Relaxed structures from a DFT study of MgCp2 adsorbed on bare Mo(110)

They can include metastable forms and reference structures, such as a clean host or a free molecule. Learned potentials proposed many of the starting structures, and made any amorphous part.

A slab (C10H10MgMo64), relaxed in r2SCAN+rVV10 with the first 32 atoms held:
85
Lattice="10.8912 0 0 -3.6304 10.2683 0 0 0 28" pbc="T T F"
Mo 0.908 1.284 5
Mo 3.63 1.284 5
Mo 6.353 1.284 5
Mo 9.076 1.284 5
Mo 0 3.851 5
Mo 2.723 3.851 5
Mo 5.446 3.851 5
Mo 8.168 3.851 5
Mo -0.908 6.418 5
Mo 1.815 6.418 5
Mo 4.538 6.418 5
Mo 7.261 6.418 5
Mo -1.815 8.985 5
Mo 0.908 8.985 5
Mo 3.63 8.985 5
Mo 6.353 8.985 5
Mo 0 0 7.223
Mo 2.723 0 7.223
Mo 5.446 0 7.223
Mo 8.168 0 7.223
Mo -0.908 2.567 7.223
Mo 1.815 2.567 7.223
Mo 4.538 2.567 7.223
Mo 7.261 2.567 7.223
Mo -1.815 5.134 7.223
Mo 0.908 5.134 7.223
Mo 3.63 5.134 7.223
Mo 6.353 5.134 7.223
Mo -2.723 7.701 7.223
Mo 0 7.701 7.223
Mo 2.723 7.701 7.223
Mo 5.446 7.701 7.223
Mo 0.908 1.273 9.432
Mo 3.603 1.279 9.436
Mo 6.347 1.274 9.43
Mo -0.909 6.428 9.432
Mo 4.544 6.426 9.43
Mo 7.288 6.422 9.437
Mo 9.054 1.288 9.463
Mo 8.181 3.841 9.454
Mo 0 3.85 9.472
Mo 2.71 3.86 9.454
Mo 5.446 3.85 9.453
Mo 1.837 6.413 9.463
Mo -1.815 8.985 9.45
Mo 0.907 8.984 9.451
Mo 3.63 8.985 9.46
Mo 6.354 8.986 9.451
Mo 4.539 2.516 11.514
Mo 6.352 5.184 11.514
Mo 2.728 0.004 11.581
Mo 5.454 0.003 11.597
Mo -0.866 2.511 11.559
Mo 0.866 5.189 11.56
Mo -0.012 7.702 11.587
Mo 2.726 7.726 11.569
Mo 5.437 7.698 11.597
Mo 8.163 7.697 11.581
Mo 4.535 10.243 11.569
Mo -3.619 10.267 11.587
Mo 1.88 2.569 11.752
Mo 7.244 2.581 11.771
Mo 3.646 5.12 11.771
Mo 9.011 5.131 11.752
C 8.913 3.28 13.47
C 1.978 4.42 13.47
H 9.842 2.626 13.564
H 1.049 5.074 13.564
Mg 5.446 3.85 13.807
C 1.886 3.043 14.009
C 9.005 4.656 14.009
H 0.939 2.527 14.142
C 7.724 2.666 14.107
C 3.167 5.034 14.107
H -0.94 5.173 14.142
H 7.703 1.599 14.308
H 3.188 6.101 14.309
C 2.904 2.904 15
C 7.987 4.795 15
C 7.27 3.618 15.115
C 3.621 4.081 15.115
H 3.039 2.019 15.608
H 7.851 5.68 15.608
H 6.584 3.377 15.923
H 4.307 4.322 15.923

A slab (C10H10MgMo64), relaxed in r2SCAN+rVV10 with the first 32 atoms held:
85
Lattice="10.8912 0 0 -3.6304 10.2683 0 0 0 28" pbc="T T F"
Mo 0.908 1.284 5
Mo 3.63 1.284 5
Mo 6.353 1.284 5
Mo 9.076 1.284 5
Mo 0 3.851 5
Mo 2.723 3.851 5
Mo 5.446 3.851 5
Mo 8.168 3.851 5
Mo -0.908 6.418 5
Mo 1.815 6.418 5
Mo 4.538 6.418 5
Mo 7.261 6.418 5
Mo -1.815 8.985 5
Mo 0.908 8.985 5
Mo 3.63 8.985 5
Mo 6.353 8.985 5
Mo 0 0 7.223
Mo 2.723 0 7.223
Mo 5.446 0 7.223
Mo 8.168 0 7.223
Mo -0.908 2.567 7.223
Mo 1.815 2.567 7.223
Mo 4.538 2.567 7.223
Mo 7.261 2.567 7.223
Mo -1.815 5.134 7.223
Mo 0.908 5.134 7.223
Mo 3.63 5.134 7.223
Mo 6.353 5.134 7.223
Mo -2.723 7.701 7.223
Mo 0 7.701 7.223
Mo 2.723 7.701 7.223
Mo 5.446 7.701 7.223
Mo 6.369 1.318 9.401
Mo 9.08 1.276 9.449
Mo 0.001 3.817 9.425
Mo -0.928 6.401 9.422
Mo 0.914 8.973 9.447
Mo 3.627 8.991 9.445
Mo 0.908 1.282 9.452
Mo 3.611 1.289 9.469
Mo 2.735 3.839 9.465
Mo 8.17 3.849 9.452
Mo 5.428 3.875 9.461
Mo 1.839 6.423 9.471
Mo 4.515 6.438 9.471
Mo 7.254 6.417 9.462
Mo -1.815 8.979 9.46
Mo 6.354 8.985 9.45
Mo 5.519 0.03 11.535
Mo 0.854 5.103 11.479
Mo 0.01 -0.001 11.6
Mo 4.579 2.548 11.561
Mo -0.906 2.577 11.591
Mo 7.277 2.596 11.565
Mo 6.369 5.144 11.572
Mo -1.796 5.152 11.602
Mo -0.036 7.719 11.64
Mo 5.42 7.717 11.596
Mo 8.13 7.689 11.581
Mo -0.997 10.232 11.622
Mo 4.569 10.267 11.567
Mo 1.795 2.639 11.786
Mo 3.611 5.125 11.796
Mo 2.721 7.72 11.76
C 1.564 9.146 13.41
C 3.557 3.245 13.497
C 0.081 8.983 13.544
H 1.936 10.242 13.505
H 4.476 2.558 13.557
H -0.528 9.936 13.629
Mg 1.656 6.003 13.872
H 2.125 1.616 14.127
C 2.312 2.685 14.06
C 3.754 4.552 14.155
H 4.749 4.962 14.293
C 2.195 8.27 14.389
C -0.108 8.098 14.685
H 3.209 8.418 14.736
C 1.89 3.554 15.111
H -1.074 7.812 15.079
C 2.769 4.621 15.223
C 1.123 7.747 15.216
H 1.047 3.357 15.761
H 2.792 5.341 16.034
H 1.257 7.171 16.126

A slab (C10H10MgMo64), relaxed in r2SCAN+rVV10 with the first 32 atoms held:
85
Lattice="10.8912 0 0 -3.6304 10.2683 0 0 0 28" pbc="T T F"
Mo 0.908 1.284 5
Mo 3.63 1.284 5
Mo 6.353 1.284 5
Mo 9.076 1.284 5
Mo 0 3.851 5
Mo 2.723 3.851 5
Mo 5.446 3.851 5
Mo 8.168 3.851 5
Mo -0.908 6.418 5
Mo 1.815 6.418 5
Mo 4.538 6.418 5
Mo 7.261 6.418 5
Mo -1.815 8.985 5
Mo 0.908 8.985 5
Mo 3.63 8.985 5
Mo 6.353 8.985 5
Mo 0 0 7.223
Mo 2.723 0 7.223
Mo 5.446 0 7.223
Mo 8.168 0 7.223
Mo -0.908 2.567 7.223
Mo 1.815 2.567 7.223
Mo 4.538 2.567 7.223
Mo 7.261 2.567 7.223
Mo -1.815 5.134 7.223
Mo 0.908 5.134 7.223
Mo 3.63 5.134 7.223
Mo 6.353 5.134 7.223
Mo -2.723 7.701 7.223
Mo 0 7.701 7.223
Mo 2.723 7.701 7.223
Mo 5.446 7.701 7.223
Mo 0.9 1.272 9.443
Mo 8.172 3.849 9.433
Mo 2.732 3.863 9.433
Mo 5.457 3.855 9.441
Mo 1.815 6.43 9.441
Mo 4.552 6.437 9.425
Mo 0.905 8.988 9.433
Mo 3.614 1.297 9.47
Mo 6.335 1.294 9.459
Mo 9.067 1.287 9.462
Mo 0.018 3.839 9.469
Mo -0.892 6.404 9.459
Mo 7.266 6.414 9.46
Mo -1.809 8.978 9.461
Mo 3.626 8.988 9.46
Mo 6.354 8.986 9.464
Mo 7.231 2.572 11.592
Mo 9.92 2.55 11.562
Mo 3.623 5.125 11.58
Mo 6.393 5.12 11.562
Mo 9.064 5.115 11.586
Mo 0.015 7.676 11.592
Mo 2.696 7.734 11.562
Mo 5.441 7.695 11.576
Mo 8.16 7.699 11.596
Mo -0.903 10.202 11.562
Mo 7.243 10.242 11.582
Mo 1.801 10.251 11.586
Mo 4.539 10.26 11.596
Mo 1.775 2.513 11.712
Mo 4.524 2.592 11.693
Mo 0.936 5.129 11.693
C 3.792 4.045 13.626
C 2.552 4.924 13.626
C 3.306 2.616 13.687
C 1.364 3.994 13.688
C 1.835 2.6 13.888
H 3.917 1.824 14.12
H 0.416 4.309 14.125
H 4.671 4.364 14.187
H 2.562 5.859 14.189
H 1.293 1.836 14.433
Mg 2.673 3.787 15.628
H 4.016 5.838 17.386
H 4.968 3.327 17.531
C 3.927 3.612 17.541
C 2.008 4.875 17.534
C 3.424 4.938 17.464
H 1.333 5.718 17.519
C 2.821 2.73 17.658
H 0.627 3.133 17.744
C 1.635 3.51 17.654
H 2.873 1.655 17.753

A slab (C10H10MgMo64), relaxed in rev-vdW-DF2 with the first 32 atoms held:
85
Lattice="10.9054 0 0 -3.6351 10.2817 0 0 0 28.0364" pbc="T T F"
Mo 0.909 1.286 5.007
Mo 3.635 1.286 5.007
Mo 6.361 1.286 5.007
Mo 9.088 1.286 5.007
Mo 0 3.856 5.007
Mo 2.727 3.856 5.007
Mo 5.453 3.856 5.007
Mo 8.179 3.856 5.007
Mo -0.909 6.426 5.007
Mo 1.817 6.426 5.007
Mo 4.544 6.426 5.007
Mo 7.27 6.426 5.007
Mo -1.817 8.997 5.007
Mo 0.909 8.997 5.007
Mo 3.635 8.997 5.007
Mo 6.361 8.997 5.007
Mo 0 0 7.232
Mo 2.727 0 7.232
Mo 5.453 0 7.232
Mo 8.179 0 7.232
Mo -0.909 2.57 7.232
Mo 1.817 2.57 7.232
Mo 4.544 2.57 7.232
Mo 7.27 2.57 7.232
Mo -1.817 5.141 7.232
Mo 0.909 5.141 7.232
Mo 3.635 5.141 7.232
Mo 6.361 5.141 7.232
Mo -2.727 7.711 7.232
Mo 0 7.711 7.232
Mo 2.727 7.711 7.232
Mo 5.453 7.711 7.232
Mo 0.91 1.277 9.444
Mo 3.607 1.279 9.446
Mo 6.357 1.278 9.443
Mo -0.91 6.434 9.444
Mo 4.549 6.433 9.443
Mo 7.298 6.432 9.446
Mo 9.066 1.29 9.473
Mo 8.191 3.846 9.466
Mo 0 3.856 9.48
Mo 2.714 3.865 9.466
Mo 5.453 3.855 9.463
Mo 1.84 6.421 9.473
Mo -1.818 8.996 9.463
Mo 0.908 8.996 9.462
Mo 3.635 8.996 9.47
Mo 6.362 8.996 9.462
Mo 4.547 2.522 11.532
Mo 6.358 5.189 11.531
Mo 2.729 0.003 11.597
Mo 5.46 0.002 11.613
Mo -0.862 2.515 11.57
Mo 0.861 5.196 11.571
Mo -0.011 7.714 11.601
Mo 2.734 7.732 11.583
Mo 5.446 7.708 11.613
Mo 8.176 7.708 11.597
Mo -3.624 10.278 11.601
Mo 4.537 10.26 11.582
Mo 1.889 2.572 11.756
Mo 7.257 2.587 11.78
Mo 3.648 5.124 11.78
Mo 9.016 5.139 11.756
C 8.935 3.283 13.485
C 1.97 4.427 13.485
H 9.879 2.632 13.575
H 1.027 5.078 13.576
Mg 5.452 3.857 13.825
C 1.885 3.046 14.024
C 9.02 4.664 14.024
H 0.938 2.511 14.147
C 7.755 2.658 14.13
C 3.15 5.052 14.13
H -0.939 5.199 14.148
H 7.736 1.583 14.328
H 3.17 6.127 14.329
C 2.904 2.911 15.019
C 8.001 4.799 15.019
C 7.288 3.61 15.136
C 3.616 4.099 15.137
H 3.043 2.02 15.632
H 7.86 5.689 15.632
H 6.612 3.356 15.959
H 4.292 4.352 15.961

A slab (C10H10MgMo64), relaxed in vdW-DF2 with the first 32 atoms held:
85
Lattice="11.1831 0 0 -3.7277 10.5435 0 0 0 28.7504" pbc="T T F"
Mo 0.932 1.318 5.134
Mo 3.727 1.318 5.134
Mo 6.523 1.318 5.134
Mo 9.319 1.318 5.134
Mo 0 3.954 5.134
Mo 2.796 3.954 5.134
Mo 5.592 3.954 5.134
Mo 8.387 3.954 5.134
Mo -0.932 6.59 5.134
Mo 1.864 6.59 5.134
Mo 4.66 6.59 5.134
Mo 7.456 6.59 5.134
Mo -1.864 9.226 5.134
Mo 0.932 9.226 5.134
Mo 3.727 9.226 5.134
Mo 6.523 9.226 5.134
Mo 0 0 7.417
Mo 2.796 0 7.417
Mo 5.592 0 7.417
Mo 8.387 0 7.417
Mo -0.932 2.636 7.417
Mo 1.864 2.636 7.417
Mo 4.66 2.636 7.417
Mo 7.456 2.636 7.417
Mo -1.864 5.272 7.417
Mo 0.932 5.272 7.417
Mo 3.727 5.272 7.417
Mo 6.523 5.272 7.417
Mo -2.796 7.907 7.417
Mo 0 7.907 7.417
Mo 2.796 7.907 7.417
Mo 5.592 7.907 7.417
Mo 0.929 1.323 9.713
Mo 3.709 1.308 9.684
Mo 6.527 1.317 9.703
Mo 9.312 1.323 9.716
Mo 0.001 3.953 9.733
Mo 2.789 3.956 9.716
Mo 5.592 3.953 9.699
Mo 8.393 3.951 9.716
Mo -0.929 6.584 9.714
Mo 1.871 6.585 9.716
Mo 4.656 6.59 9.703
Mo 7.474 6.6 9.684
Mo -1.864 9.225 9.708
Mo 0.93 9.224 9.704
Mo 3.728 9.225 9.712
Mo 6.526 9.227 9.704
Mo 2.799 0.001 11.889
Mo 4.674 2.6 11.851
Mo 10.249 2.601 11.892
Mo 0.934 5.306 11.894
Mo 6.51 5.307 11.852
Mo 0.003 7.922 11.901
Mo 2.799 7.939 11.878
Mo 5.596 7.916 11.909
Mo 8.383 7.906 11.889
Mo 1.859 10.535 11.909
Mo 4.656 10.511 11.877
Mo 7.453 10.528 11.901
Mo 1.922 2.625 11.963
Mo 7.419 2.626 11.977
Mo 3.764 5.284 11.972
Mo 9.262 5.282 11.959
H 10.195 2.663 14.145
H 0.97 5.227 14.149
Mg 5.586 3.957 14.243
C 9.266 3.182 14.408
C 1.899 4.707 14.41
H 1.208 2.58 14.699
H -1.223 5.302 14.732
C 1.976 3.329 14.821
C 9.193 4.551 14.847
H 7.989 1.42 14.914
C 8.135 2.489 14.931
C 3.025 5.392 14.95
H 3.172 6.462 14.946
C 3.136 3.176 15.606
C 8.032 4.693 15.631
C 7.368 3.428 15.694
C 3.793 4.443 15.696
H 3.449 2.26 16.088
H 7.721 5.6 16.131
H 6.612 3.147 16.42
H 4.547 4.711 16.429
